Relaxed structures from a DFT study of interstitial H near the interface of amorphous HfO2 on amorphous In2O3

They can include metastable forms and reference structures, such as a clean host or a free molecule. Learned potentials proposed many of the starting structures, and made any amorphous part.

A periodic cell (HHf40In52O158, charge +1), relaxed in r2SCAN:
251
Lattice="11 0 0 0 11 0 0 0 26.2338" pbc="T T T"
O 10.925 9.485 0.022
O 9.582 7.088 0.243
Hf 7.768 8.006 0.213
Hf 5.519 5.479 0.299
O 5.892 9.482 0.254
H 7.583 10.601 0.339
O 10.987 4.564 0.375
In 10.018 0.299 0.583
O 7.775 0.505 0.633
O 1.109 0.881 0.567
In 1.781 5.711 0.591
O 3.848 6.448 0.559
O 2.705 3.701 1
O 2.876 9.715 1.132
In 5.552 0.313 1.403
In 4.348 8.27 1.448
In 0.729 2.957 1.459
O 3.716 1.325 1.62
O 6.399 7.182 1.591
O 8.656 9.187 1.684
O 9.801 1.998 1.877
In 10.723 8.329 1.922
In 7.882 3.087 2.105
O 5.642 4.58 2.087
O 1.527 7.279 2.084
In 2.091 0.167 2.469
O 6.152 1.969 2.509
In 4.201 3.109 2.677
O 0.984 4.78 2.885
O 8.272 4.973 2.894
O 0.183 10.201 3.026
O 5.585 10.166 3.232
O 1.29 1.964 3.294
In 7.484 9.258 3.341
O 4.291 7.465 3.439
In 6.43 6.024 3.457
In 10.147 5.39 3.668
In 2.349 6.456 3.801
O 10.138 7.516 3.835
In 10.19 1.491 3.928
O 8.174 2.206 4.098
O 3.485 4.522 4.159
O 7.189 7.638 4.488
O 2.652 10.578 4.498
In 6.335 1.02 4.552
O 4.38 2.028 4.605
In 1.55 3.62 4.655
O 10.404 3.469 4.772
In 4.218 9.063 4.865
O 7.952 10.589 4.857
In 0.749 9.585 5.008
O 2.231 8.068 5.274
O 6.4 5.042 5.397
O 1.262 5.602 5.56
O 10.676 0.498 5.668
In 8.272 3.633 5.65
O 9.211 5.522 5.703
In 8.957 7.549 5.675
In 4.781 3.74 5.814
In 3.195 0.878 6.127
O 5.089 10.704 6.147
O 6.663 2.409 6.256
O 1.822 2.553 6.412
O 10.349 8.936 6.483
O 4.604 7.931 6.65
In 8.969 10.582 6.665
In 10.76 4.963 7.035
In 2.617 6.754 6.997
O 4.168 5.212 7.229
In 6.004 6.353 7.169
O 7.567 7.914 7.19
O 4.189 2.349 7.446
O 9.618 3.124 7.429
In 0.327 1.589 7.524
O 1.869 10.906 7.602
In 5.973 1.374 7.899
In 5.705 9.339 7.899
O 1.574 5.038 8.129
O 7.384 10.772 8.063
O 10.087 6.494 8.303
O 10.104 0.128 8.394
In 2.96 3.617 8.55
O 7.281 5.142 8.578
O 1.69 7.716 8.575
In 0.362 9.29 8.58
O 4.685 10.957 9.011
In 8.268 7.177 9.087
O 5.932 7.632 9.11
O 1.497 2.172 9.35
In 8.693 3.489 9.357
In 2.643 0.349 9.608
O 6.614 2.377 9.622
In 0.711 6.078 9.717
O 9.553 8.874 9.688
O 10.457 4.364 9.953
In 8.607 10.81 9.999
O 4.042 4.197 10.179
In 6.034 4.484 10.177
O 1.333 9.986 10.445
O 9.323 1.806 10.635
O 6.664 10 10.822
In 5.565 0.807 10.889
In 0.352 2.89 11.086
O 7.919 7.306 11.178
O 3.564 7.43 11.246
In 5.672 7.999 11.168
O 3.587 1.133 11.343
O 7.835 4.263 11.295
O 0.457 7.16 11.448
O 1.664 4.741 11.521
O 5.733 5.895 11.731
In 9.687 8.274 11.809
In 1.996 8.606 11.864
In 3.652 5.418 11.962
O 9.029 10.288 12.061
In 8.277 2.587 12.434
O 6.733 1.181 12.513
O 0.958 1.597 12.732
In 7.67 5.864 12.738
O 10.229 3.683 12.864
In 0.223 5.512 12.943
In 3.036 2.242 13.05
O 4.456 3.7 13.109
O 5.834 8.67 13.19
In 7.199 10.249 13.231
In 10.501 0.003 13.309
O 0.209 9.053 13.29
O 9.502 6.794 13.401
O 3.125 9.073 13.553
O 9.274 1.571 14.015
O 7.208 3.498 14.167
O 1.607 3.933 14.217
O 3.977 6.087 14.158
O 3.655 1.013 14.604
Hf 0.125 2.662 14.602
O 6.714 6.032 14.572
O 0.783 6.438 14.74
Hf 4.529 8.096 14.717
O 8.738 9.288 14.676
Hf 5.401 4.327 14.796
In 2.248 10.431 14.828
O 6.898 0.358 15.149
O 0.507 0.551 15.131
Hf 10.444 8.034 15.118
Hf 2.434 5.512 15.52
Hf 7.943 2.215 15.611
O 9.691 3.652 15.645
O 1.203 8.828 15.722
O 6.179 8.432 15.849
O 3.596 3.859 15.926
O 3.866 9.755 16.085
Hf 4.933 0.622 16.191
O 5.906 2.61 16.255
O 9.241 6.545 16.267
O 3.35 7.183 16.334
Hf 7.157 6.84 16.437
Hf 8.084 10.076 16.477
O 9.139 0.836 16.588
O 0.893 2.452 16.603
O 5.707 5.364 16.701
O 10.056 9.388 16.895
Hf 9.408 4.748 17.285
Hf 0.091 0.758 17.385
O 1.747 5.063 17.373
Hf 2.279 8.521 17.383
O 8.05 3.241 17.467
O 6.256 10.716 17.479
O 3.669 1.173 17.626
Hf 2.578 3.123 17.636
O 7.847 8.369 17.764
O 1.532 10.415 17.866
Hf 6.246 3.988 17.988
O 0.67 7.488 18.146
O 7.656 5.619 18.241
O 4.405 3.448 18.551
O 10.616 4.448 18.795
Hf 9.918 8.614 18.792
O 8.488 10.372 18.823
O 1.501 1.664 18.949
O 10.088 1.537 19.037
Hf 6.581 9.662 19.115
O 3.166 9.021 19.215
Hf 2.924 0.144 19.355
Hf 1.223 5.818 19.369
O 5.848 7.823 19.38
O 2.133 3.879 19.637
O 3.173 6.233 19.593
O 9.092 7.163 19.894
O 4.965 10.708 19.89
Hf 0.245 2.914 20.119
O 6.154 4.449 20.083
Hf 7.167 6.39 20.199
O 10.512 9.868 20.249
Hf 8.953 0.573 20.425
Hf 4.09 3.662 20.514
Hf 4.047 7.648 20.513
O 7.21 1.764 20.574
O 0.548 7.385 20.679
O 3.672 1.688 20.774
O 7.183 10.213 21.069
O 0.3 4.892 21.197
O 1.948 10.729 21.212
O 9.587 2.468 21.33
O 8.44 5.118 21.289
Hf 5.615 0.756 21.5
O 5.508 6.628 21.532
Hf 0.871 9.075 21.723
Hf 7.449 3.466 21.783
Hf 9.919 6.507 21.828
O 1.092 2.439 21.995
O 3.207 4.704 21.993
O 7.828 7.582 21.978
O 5.376 2.824 22.135
O 2.823 8.025 22.065
O 9.336 0.096 22.379
O 10.039 8.506 22.651
O 4.287 10.905 22.734
Hf 2.484 1.031 22.815
Hf 8.064 9.521 22.884
Hf 1.326 4.421 23.024
O 6.481 4.729 23.193
Hf 10.258 1.764 23.256
O 0.64 6.429 23.253
Hf 6.553 6.744 23.374
O 8.193 2.718 23.47
O 6.814 0.269 23.55
Hf 4.461 4.36 23.609
O 6.194 8.773 23.666
O 0.831 0.572 23.826
O 2.993 2.793 23.815
O 1.201 9.011 23.813
O 9.183 6.26 23.878
O 10.738 3.637 23.986
O 4.628 6.383 24.044
Hf 2.674 7.271 24.011
O 2.517 5.206 24.503
Hf 5.074 10.275 24.532
Hf 10.511 7.84 24.67
O 8.595 8.968 24.825
O 3.171 0.396 24.878
O 3.574 8.875 24.925
O 9.388 1.143 25.022
Hf 7.451 1.745 25.039
In 9.392 4.722 25.309
O 6.955 6.415 25.433
O 4.976 3.84 25.512
O 5.517 1.113 25.618
O 1.329 7.39 25.611
Hf 1.851 10.021 25.553
In 3.496 2.241 25.873
O 7.878 3.467 26.192

A periodic cell (HHf40In52O158, net moment 1 μB), relaxed in r2SCAN:
251
Lattice="11 0 0 0 11 0 0 0 26.2338" pbc="T T T"
O 10.95 9.547 0.019
Hf 7.719 8.095 0.186
O 5.868 9.486 0.221
Hf 5.489 5.529 0.294
O 9.565 7.21 0.283
O 10.992 4.627 0.367
O 1.211 0.971 0.527
In 10.153 0.41 0.553
In 1.783 5.776 0.634
O 3.838 6.529 0.555
O 7.807 0.595 0.724
O 2.729 3.755 1.003
H 7.988 10.656 1.007
O 2.871 9.731 1.111
In 5.613 0.342 1.376
In 0.773 3.043 1.485
In 4.375 8.328 1.506
O 3.759 1.344 1.601
O 6.414 7.223 1.607
O 8.562 9.327 1.659
O 9.883 2.06 1.859
In 10.697 8.389 1.906
In 7.915 3.038 2.085
O 5.615 4.617 2.063
O 1.5 7.333 2.115
In 2.134 0.198 2.458
O 6.149 2.002 2.534
In 4.212 3.125 2.686
O 0.993 4.825 2.884
O 8.27 4.934 2.882
O 0.174 10.274 2.998
O 5.551 10.131 3.165
O 1.344 1.999 3.29
In 7.442 9.211 3.37
In 6.443 5.996 3.451
O 4.28 7.471 3.458
In 10.135 5.42 3.643
In 2.35 6.487 3.815
O 10.05 7.557 3.78
In 10.242 1.493 3.91
O 8.216 2.161 4.079
O 3.492 4.535 4.167
O 7.153 7.602 4.522
O 2.651 10.594 4.484
In 6.341 1.019 4.553
O 4.384 2.027 4.609
O 10.42 3.483 4.745
In 1.564 3.647 4.669
In 4.203 9.067 4.883
O 7.904 10.552 4.878
In 0.747 9.622 5.002
O 2.216 8.096 5.291
O 6.418 5.019 5.397
In 8.294 3.621 5.621
O 1.266 5.627 5.563
O 10.681 0.511 5.67
O 9.221 5.534 5.674
In 8.95 7.562 5.683
In 4.791 3.737 5.819
In 3.199 0.886 6.129
O 5.082 10.695 6.144
O 6.689 2.394 6.248
O 1.832 2.57 6.423
O 10.348 8.948 6.477
O 4.594 7.923 6.665
In 8.964 10.596 6.662
In 10.762 4.981 7.02
In 2.624 6.768 7.01
O 4.172 5.209 7.237
In 6.011 6.35 7.158
O 7.559 7.922 7.197
O 9.633 3.144 7.428
In 0.33 1.606 7.529
O 4.204 2.349 7.454
O 1.871 10.917 7.611
In 5.992 1.381 7.906
In 5.705 9.34 7.899
O 1.571 5.048 8.135
O 7.388 10.772 8.086
O 10.076 6.499 8.296
O 10.106 0.141 8.396
In 2.969 3.63 8.544
O 7.29 5.152 8.588
O 1.689 7.729 8.591
In 0.369 9.312 8.571
O 4.695 10.963 9.026
In 8.261 7.191 9.091
O 5.939 7.641 9.124
O 1.504 2.187 9.36
In 8.704 3.507 9.355
In 2.652 0.362 9.613
O 6.624 2.387 9.634
In 0.697 6.098 9.706
O 9.562 8.88 9.694
O 10.451 4.394 9.994
In 8.615 10.82 9.998
O 4.047 4.196 10.187
In 6.04 4.491 10.177
O 1.33 10.005 10.458
O 9.338 1.819 10.643
In 5.571 0.825 10.893
O 6.666 10.008 10.87
In 0.363 2.899 11.087
O 7.924 7.32 11.191
In 5.674 8.008 11.176
O 7.838 4.272 11.31
O 3.571 7.431 11.254
O 3.591 1.132 11.362
O 1.677 4.73 11.547
O 0.469 7.162 11.456
O 5.738 5.901 11.739
In 9.698 8.281 11.806
In 2.006 8.613 11.853
In 3.66 5.417 11.961
O 9.04 10.295 12.064
In 8.287 2.592 12.435
O 6.736 1.198 12.525
O 0.964 1.6 12.74
In 7.677 5.875 12.738
O 10.24 3.685 12.885
In 0.228 5.515 12.938
In 3.042 2.25 13.056
O 4.472 3.7 13.12
O 5.841 8.661 13.211
In 7.2 10.252 13.212
In 10.523 0.016 13.287
O 0.213 9.058 13.299
O 9.513 6.799 13.407
O 3.128 9.065 13.556
O 9.282 1.567 14.019
O 7.22 3.497 14.183
O 1.626 3.917 14.233
O 3.987 6.083 14.168
O 3.659 1.012 14.611
Hf 0.134 2.659 14.605
O 6.726 6.029 14.579
O 0.79 6.427 14.745
Hf 4.534 8.089 14.72
O 8.728 9.263 14.684
Hf 5.413 4.324 14.8
In 2.252 10.425 14.824
O 6.905 0.351 15.149
O 0.512 0.545 15.135
Hf 10.45 8.03 15.111
Hf 2.442 5.503 15.522
Hf 7.951 2.206 15.612
O 9.701 3.644 15.657
O 1.212 8.819 15.723
O 3.611 3.855 15.937
O 6.17 8.417 15.873
O 3.868 9.751 16.088
Hf 4.94 0.617 16.188
O 5.915 2.6 16.264
O 9.252 6.537 16.276
O 3.357 7.173 16.344
Hf 7.164 6.832 16.439
Hf 8.092 10.069 16.471
O 9.148 0.827 16.589
O 0.905 2.444 16.611
O 5.718 5.356 16.709
O 10.068 9.385 16.892
Hf 9.417 4.742 17.291
Hf 0.102 0.747 17.38
O 1.755 5.054 17.377
Hf 2.288 8.516 17.381
O 8.06 3.231 17.474
O 6.263 10.707 17.475
O 3.68 1.167 17.628
Hf 2.59 3.116 17.638
O 7.861 8.362 17.765
O 1.546 10.41 17.867
Hf 6.257 3.979 17.993
O 0.679 7.481 18.149
O 7.666 5.61 18.248
O 4.418 3.438 18.558
O 10.627 4.443 18.798
Hf 9.923 8.601 18.784
O 8.495 10.367 18.815
O 10.1 1.534 19.032
O 1.514 1.656 18.954
Hf 6.59 9.652 19.107
O 3.179 9.012 19.215
Hf 2.936 0.136 19.355
Hf 1.235 5.81 19.37
O 5.863 7.811 19.384
O 2.146 3.872 19.639
O 3.186 6.223 19.593
O 9.105 7.15 19.896
O 4.978 10.704 19.884
Hf 0.26 2.907 20.117
O 6.165 4.441 20.089
Hf 7.179 6.377 20.207
O 10.525 9.855 20.233
Hf 8.962 0.57 20.412
Hf 4.106 3.657 20.521
Hf 4.058 7.639 20.515
O 7.225 1.763 20.574
O 0.561 7.37 20.681
O 3.684 1.682 20.778
O 7.195 10.206 21.053
O 0.314 4.88 21.199
O 1.958 10.722 21.207
O 9.6 2.462 21.326
O 8.453 5.105 21.301
Hf 5.633 0.746 21.499
O 5.515 6.617 21.535
Hf 0.881 9.067 21.716
Hf 7.463 3.454 21.802
Hf 9.935 6.496 21.834
O 1.105 2.426 21.988
O 3.219 4.697 21.993
O 7.838 7.563 21.979
O 5.389 2.817 22.139
O 2.828 8.015 22.059
O 9.359 0.082 22.357
O 10.046 8.491 22.635
O 4.301 10.89 22.714
Hf 2.513 1.027 22.806
Hf 8.079 9.509 22.864
Hf 1.343 4.414 23.029
Hf 10.283 1.746 23.236
O 6.498 4.722 23.207
O 0.647 6.417 23.253
Hf 6.56 6.74 23.382
O 6.827 0.259 23.521
O 8.208 2.689 23.479
Hf 4.472 4.356 23.621
O 6.21 8.768 23.658
O 0.86 0.562 23.818
O 2.994 2.797 23.815
O 1.194 9.004 23.8
O 9.197 6.256 23.901
O 10.757 3.611 23.986
O 4.637 6.382 24.048
Hf 2.67 7.268 24.011
O 2.529 5.21 24.497
Hf 5.091 10.276 24.531
Hf 10.502 7.853 24.68
O 8.617 8.983 24.788
O 3.206 0.403 24.856
O 3.574 8.887 24.881
O 9.422 1.086 24.99
Hf 7.491 1.679 25.053
In 9.4 4.682 25.291
O 6.951 6.456 25.442
O 4.962 3.867 25.526
Hf 1.88 10.026 25.53
O 5.544 1.122 25.593
O 1.326 7.416 25.611
In 3.473 2.249 25.884
O 7.913 3.423 26.168

A periodic cell (HHf40In52O158, charge -1), relaxed in r2SCAN:
251
Lattice="11 0 0 0 11 0 0 0 26.2338" pbc="T T T"
O 7.729 3.994 0.155
Hf 7.681 8.201 0.19
O 9.548 7.177 0.265
O 0.063 4.611 0.401
Hf 5.897 5.343 0.368
In 1.958 5.648 0.473
O 4.08 6.303 0.485
O 5.698 9.351 0.453
O 1.032 0.878 0.581
In 9.827 0.25 0.709
O 7.704 1.05 0.827
O 2.731 3.652 1.031
O 2.686 9.704 1.089
In 4.06 8.18 1.301
In 5.717 0.314 1.432
In 0.754 2.942 1.438
O 3.774 1.256 1.622
O 6.807 6.992 1.607
O 8.645 9.449 1.606
In 10.823 8.273 1.81
O 9.898 2.044 1.935
O 1.708 7.236 2.001
In 7.871 2.893 2.065
O 5.611 4.562 2.191
In 2.098 0.175 2.448
O 6.069 1.988 2.71
In 4.191 3.055 2.728
O 0.994 4.77 2.935
O 0.221 10.136 3.022
O 1.353 1.967 3.322
O 8.211 4.661 3.254
O 4.357 7.458 3.344
In 7.545 9.226 3.314
O 5.665 10.2 3.332
In 6.406 6.015 3.48
In 10.14 5.362 3.635
O 10.097 7.482 3.692
In 2.404 6.404 3.768
In 10.276 1.485 3.963
O 8.242 1.97 4.121
O 3.495 4.52 4.194
O 7.196 7.63 4.484
O 2.698 10.553 4.5
In 6.343 0.946 4.612
O 4.314 2.018 4.693
In 1.573 3.615 4.687
O 10.424 3.455 4.846
In 4.285 9.049 4.793
In 0.804 9.558 4.985
O 7.942 10.416 4.968
O 2.282 8.028 5.213
In 8.215 3.681 5.39
O 6.358 5.081 5.446
O 1.276 5.604 5.579
In 8.962 7.567 5.639
O 10.758 0.463 5.691
O 9.223 5.545 5.691
In 4.782 3.729 5.848
In 3.2 0.864 6.149
O 6.678 2.452 6.226
O 5.124 10.729 6.2
O 1.845 2.563 6.461
O 10.404 8.891 6.46
O 4.63 7.943 6.61
In 9.032 10.564 6.676
In 10.746 4.921 6.992
In 2.612 6.737 6.966
In 6.003 6.364 7.183
O 7.591 7.915 7.196
O 4.157 5.217 7.264
In 0.335 1.607 7.548
O 4.211 2.344 7.503
O 9.677 3.099 7.491
O 1.901 10.903 7.636
In 6.017 1.386 7.881
In 5.742 9.352 7.864
O 1.544 5.007 8.142
O 7.429 10.79 8.087
O 10.079 6.441 8.302
O 10.147 0.105 8.408
In 2.962 3.622 8.56
O 7.282 5.16 8.611
O 1.703 7.699 8.556
In 0.409 9.296 8.576
O 4.723 10.958 9.032
In 8.284 7.173 9.079
O 5.926 7.659 9.101
O 1.507 2.17 9.386
In 8.719 3.516 9.355
In 2.68 0.359 9.621
O 6.637 2.382 9.621
In 0.692 6.076 9.695
O 9.587 8.861 9.684
In 8.635 10.81 9.996
O 10.432 4.409 10.086
O 4.047 4.192 10.197
In 6.038 4.473 10.183
O 1.369 9.982 10.445
O 9.34 1.81 10.639
In 5.589 0.818 10.878
O 6.685 10.001 10.858
In 0.36 2.877 11.105
O 7.926 7.312 11.172
In 5.678 8.01 11.159
O 7.827 4.261 11.316
O 3.574 7.434 11.252
O 3.61 1.139 11.362
O 0.479 7.149 11.441
O 1.692 4.709 11.564
O 5.739 5.906 11.726
In 9.703 8.269 11.797
In 2.004 8.604 11.871
In 3.664 5.423 11.968
O 9.049 10.287 12.052
In 8.292 2.588 12.438
O 6.743 1.191 12.513
O 0.961 1.581 12.75
In 7.667 5.874 12.735
O 10.235 3.672 12.899
In 0.222 5.503 12.927
In 3.034 2.261 13.054
O 4.473 3.704 13.12
O 5.84 8.663 13.192
In 7.204 10.248 13.214
O 0.215 9.04 13.28
In 10.492 10.984 13.341
O 9.505 6.792 13.392
O 3.133 9.089 13.553
O 9.273 1.561 14.023
O 7.215 3.493 14.179
O 1.621 3.909 14.235
O 3.98 6.093 14.159
O 3.658 1.028 14.608
Hf 0.129 2.652 14.615
O 6.718 6.027 14.577
O 0.784 6.425 14.729
Hf 4.53 8.101 14.718
O 8.755 9.303 14.658
Hf 5.408 4.323 14.809
In 2.255 10.447 14.832
O 6.903 0.354 15.143
O 0.507 0.548 15.146
Hf 10.446 8.025 15.117
Hf 2.436 5.505 15.52
Hf 7.942 2.209 15.616
O 9.69 3.639 15.656
O 1.208 8.83 15.697
O 6.182 8.431 15.844
O 3.604 3.865 15.935
O 3.873 9.759 16.077
Hf 4.934 0.629 16.197
O 5.904 2.605 16.256
O 9.235 6.534 16.256
O 3.346 7.186 16.331
Hf 7.155 6.837 16.445
Hf 8.093 10.077 16.475
O 9.148 0.835 16.589
O 0.892 2.452 16.616
O 5.707 5.362 16.71
O 10.055 9.359 16.875
Hf 9.402 4.743 17.291
Hf 0.089 0.775 17.418
O 1.737 5.058 17.363
Hf 2.262 8.523 17.372
O 8.044 3.232 17.472
O 6.265 10.733 17.475
O 3.667 1.176 17.628
Hf 2.574 3.127 17.657
O 7.853 8.371 17.749
O 1.53 10.427 17.848
Hf 6.245 3.986 18.005
O 0.66 7.479 18.109
O 7.662 5.614 18.235
O 4.4 3.449 18.555
O 10.608 4.45 18.796
Hf 9.914 8.608 18.79
O 8.504 10.381 18.795
O 1.492 1.671 18.959
O 10.074 1.567 19.058
Hf 6.586 9.661 19.107
O 3.144 9.037 19.184
O 5.849 7.822 19.327
Hf 2.924 0.149 19.371
Hf 1.214 5.817 19.362
O 2.126 3.889 19.636
O 3.158 6.258 19.557
O 9.078 7.165 19.888
O 4.957 10.668 19.902
O 6.141 4.463 20.067
Hf 0.236 2.921 20.157
Hf 7.16 6.373 20.202
O 10.525 9.879 20.212
Hf 8.927 0.593 20.434
Hf 4.105 3.683 20.533
Hf 4.04 7.674 20.473
O 7.207 1.802 20.592
O 0.535 7.381 20.63
O 3.68 1.704 20.766
O 7.228 10.211 21.012
O 0.286 4.88 21.197
O 1.931 10.758 21.203
O 8.43 5.098 21.294
O 9.574 2.473 21.386
O 5.489 6.638 21.45
Hf 5.607 0.781 21.513
Hf 0.867 9.078 21.689
Hf 9.924 6.491 21.83
Hf 7.464 3.46 21.901
O 1.088 2.448 22.005
O 3.184 4.704 21.986
O 7.811 7.562 21.979
O 2.804 8.085 22.005
O 5.367 2.879 22.14
O 9.348 0.092 22.373
O 10.041 8.484 22.575
O 4.255 10.922 22.745
Hf 2.491 1.051 22.834
Hf 8.086 9.506 22.843
Hf 1.331 4.416 23.037
O 6.472 4.798 23.217
O 0.708 6.448 23.184
O 6.719 0.434 23.287
Hf 10.235 1.767 23.328
Hf 6.44 6.824 23.342
O 8.194 2.734 23.605
Hf 4.448 4.401 23.641
O 6.184 8.869 23.581
O 0.831 0.586 23.85
O 2.984 2.825 23.819
O 4.517 6.464 23.833
O 1.165 9.034 23.785
O 9.298 6.226 23.88
O 10.764 3.629 24.041
Hf 2.632 7.326 23.968
O 2.52 5.221 24.521
Hf 5.088 10.295 24.563
Hf 10.498 7.835 24.66
O 8.657 8.875 24.702
O 3.148 0.438 24.868
O 3.542 8.908 24.927
O 9.386 1.023 25.046
Hf 7.393 1.452 25.019
O 6.859 6.663 25.34
H 7.088 10.53 25.289
In 9.415 4.779 25.397
O 4.995 3.876 25.509
Hf 1.755 10.123 25.515
O 5.432 1.13 25.619
O 1.322 7.37 25.605
In 3.553 2.242 25.893
O 10.879 9.507 26.228

A periodic cell (HHf40In52O158, charge -1), relaxed in r2SCAN:
251
Lattice="11 0 0 0 11 0 0 0 26.2338" pbc="T T T"
O 7.757 3.692 0.003
O 5.657 9.449 0.215
O 9.588 7.141 0.265
O 0.009 4.57 0.439
Hf 5.843 5.302 0.351
Hf 7.732 8.04 0.386
In 1.904 5.631 0.477
O 4.096 6.299 0.476
In 9.788 0.191 0.648
O 1.022 0.851 0.561
O 7.682 0.883 0.754
O 2.72 3.649 0.977
O 2.684 9.735 1.053
In 4.024 8.204 1.233
In 5.687 0.263 1.435
In 0.756 2.889 1.408
O 7.159 6.43 1.5
O 3.771 1.261 1.603
O 8.891 9.421 1.67
O 9.897 1.963 1.909
In 10.842 8.314 1.86
H 6.592 8.504 1.943
O 1.718 7.252 1.965
In 7.914 2.784 2.093
O 5.572 4.508 2.175
In 2.128 0.161 2.463
O 6.098 1.949 2.678
In 4.191 3.024 2.739
O 1.05 4.774 2.913
O 0.29 10.148 3.084
O 1.387 1.966 3.291
O 8.279 4.519 3.277
O 4.34 7.502 3.258
In 7.511 9.226 3.303
O 5.588 10.28 3.402
In 6.554 5.88 3.459
In 10.185 5.314 3.638
In 2.433 6.401 3.737
O 10.171 7.424 3.715
In 10.324 1.401 3.933
O 8.28 1.864 4.137
O 3.513 4.514 4.2
O 7.248 7.541 4.445
O 2.72 10.553 4.528
In 6.351 0.928 4.628
O 4.336 2.017 4.693
In 1.596 3.606 4.685
O 10.462 3.389 4.791
In 4.302 9.04 4.761
In 0.851 9.549 5.042
O 7.913 10.327 4.999
O 2.316 8.001 5.206
In 8.308 3.585 5.433
O 6.412 5.028 5.441
O 1.285 5.584 5.58
In 8.995 7.536 5.609
O 10.761 0.438 5.705
O 9.26 5.5 5.687
In 4.812 3.725 5.847
In 3.225 0.862 6.164
O 6.71 2.42 6.228
O 5.145 10.761 6.256
O 1.857 2.548 6.461
O 10.427 8.862 6.474
O 4.673 7.948 6.574
In 9.036 10.521 6.679
In 10.77 4.939 7.024
In 2.639 6.721 6.96
In 6.05 6.363 7.126
O 7.629 7.895 7.179
O 4.197 5.226 7.256
O 9.67 3.099 7.448
In 0.34 1.589 7.535
O 4.232 2.352 7.502
O 1.908 10.886 7.631
In 6.022 1.359 7.874
In 5.747 9.343 7.861
O 1.58 5.012 8.148
O 7.442 10.767 8.101
O 10.113 6.463 8.323
O 10.154 0.094 8.407
In 2.975 3.607 8.561
O 7.301 5.159 8.597
O 1.734 7.694 8.555
In 0.41 9.27 8.581
O 4.721 10.949 9.048
In 8.294 7.17 9.077
O 5.948 7.658 9.093
In 8.71 3.502 9.332
O 1.512 2.16 9.379
In 2.677 0.345 9.618
O 6.64 2.385 9.607
In 0.727 6.069 9.714
O 9.587 8.862 9.693
O 10.449 4.38 10.015
In 8.639 10.807 9.994
O 4.053 4.188 10.2
In 6.042 4.491 10.162
O 1.36 9.978 10.448
O 9.336 1.81 10.633
In 5.588 0.825 10.871
O 6.685 10.006 10.873
In 0.353 2.88 11.09
O 7.925 7.312 11.174
In 5.685 8.014 11.153
O 7.832 4.273 11.298
O 3.574 7.443 11.255
O 3.606 1.137 11.359
O 0.473 7.157 11.449
O 1.681 4.732 11.543
O 5.738 5.908 11.723
In 9.696 8.275 11.804
In 2 8.609 11.875
In 3.663 5.431 11.96
O 9.042 10.295 12.057
In 8.282 2.6 12.423
O 6.731 1.207 12.513
O 0.957 1.602 12.749
In 7.665 5.873 12.739
O 10.227 3.689 12.876
In 0.221 5.516 12.94
In 3.034 2.261 13.037
O 4.449 3.721 13.125
O 5.828 8.674 13.191
In 7.191 10.262 13.21
In 10.482 0.004 13.338
O 0.204 9.057 13.29
O 9.498 6.803 13.4
O 3.12 9.107 13.556
O 9.261 1.585 14.016
O 7.2 3.525 14.162
O 1.588 3.957 14.232
O 3.975 6.112 14.16
O 3.641 1.048 14.608
Hf 0.115 2.675 14.609
O 6.713 6.053 14.581
O 0.777 6.468 14.73
Hf 4.52 8.122 14.716
O 8.742 9.324 14.672
Hf 5.393 4.354 14.806
In 2.24 10.465 14.832
O 6.883 0.379 15.142
O 0.492 0.569 15.142
Hf 10.437 8.055 15.125
Hf 2.421 5.537 15.518
Hf 7.923 2.237 15.603
O 9.673 3.669 15.642
O 1.193 8.862 15.715
O 6.167 8.461 15.846
O 3.584 3.893 15.932
O 3.859 9.787 16.077
Hf 4.919 0.651 16.195
O 5.888 2.638 16.246
O 9.225 6.569 16.259
O 3.33 7.215 16.328
Hf 7.142 6.872 16.449
Hf 8.074 10.106 16.48
O 9.122 0.87 16.589
O 0.875 2.471 16.608
O 5.688 5.395 16.708
O 10.047 9.426 16.899
Hf 9.382 4.772 17.277
Hf 0.067 0.786 17.409
O 1.708 5.087 17.355
Hf 2.254 8.546 17.385
O 8.024 3.265 17.459
O 6.244 10.755 17.481
O 3.651 1.204 17.624
Hf 2.552 3.159 17.645
O 7.847 8.407 17.746
O 1.508 10.446 17.871
Hf 6.23 4.02 17.999
O 0.635 7.514 18.11
O 7.642 5.647 18.24
O 4.386 3.475 18.548
O 10.585 4.475 18.779
Hf 9.899 8.646 18.807
O 8.473 10.413 18.821
O 1.481 1.703 18.952
O 10.06 1.579 19.052
Hf 6.568 9.707 19.127
O 3.179 9.097 19.165
O 5.835 7.869 19.331
Hf 2.916 0.188 19.366
Hf 1.179 5.852 19.359
O 3.106 6.339 19.517
O 2.116 3.927 19.623
O 9.021 7.236 19.905
O 4.964 10.748 19.917
Hf 0.217 2.949 20.134
O 6.127 4.476 20.076
Hf 7.128 6.418 20.217
O 10.483 9.927 20.243
Hf 8.929 0.608 20.454
Hf 4.089 3.679 20.522
Hf 4.01 7.714 20.471
O 7.2 1.819 20.613
O 0.465 7.437 20.621
O 3.653 1.725 20.781
O 7.192 10.258 21.068
O 0.265 4.913 21.172
O 1.904 10.775 21.192
O 8.43 5.134 21.263
O 9.572 2.49 21.369
O 5.448 6.675 21.439
Hf 5.629 0.781 21.555
Hf 0.821 9.116 21.706
Hf 9.88 6.536 21.844
Hf 7.436 3.514 21.851
O 1.074 2.478 21.982
O 3.174 4.726 21.956
O 7.782 7.574 22.017
O 2.751 8.113 21.984
O 5.363 2.871 22.154
O 9.32 0.123 22.404
O 9.986 8.524 22.631
O 4.235 10.951 22.715
Hf 2.47 1.087 22.799
Hf 8.039 9.554 22.929
Hf 1.312 4.435 23.004
O 0.682 6.462 23.145
O 6.437 4.845 23.172
Hf 10.207 1.795 23.316
Hf 6.381 6.877 23.362
O 6.777 0.359 23.54
O 8.187 2.812 23.548
O 6.088 8.906 23.519
Hf 4.423 4.418 23.609
O 0.809 0.614 23.835
O 2.973 2.841 23.788
O 4.457 6.476 23.818
O 1.125 9.047 23.784
O 9.267 6.254 23.91
Hf 2.567 7.323 23.943
O 10.76 3.657 24.023
O 2.492 5.215 24.508
Hf 4.997 10.3 24.552
Hf 10.451 7.885 24.692
O 3.142 0.469 24.835
O 8.52 8.953 24.826
O 3.455 8.918 24.899
O 9.326 1.147 25.054
Hf 7.383 1.781 25.119
O 5.057 3.79 25.43
In 9.426 4.767 25.374
O 6.751 6.714 25.351
Hf 1.724 10.17 25.484
O 5.472 1.095 25.617
O 1.268 7.315 25.573
In 3.577 2.244 25.87
O 10.887 9.492 26.163
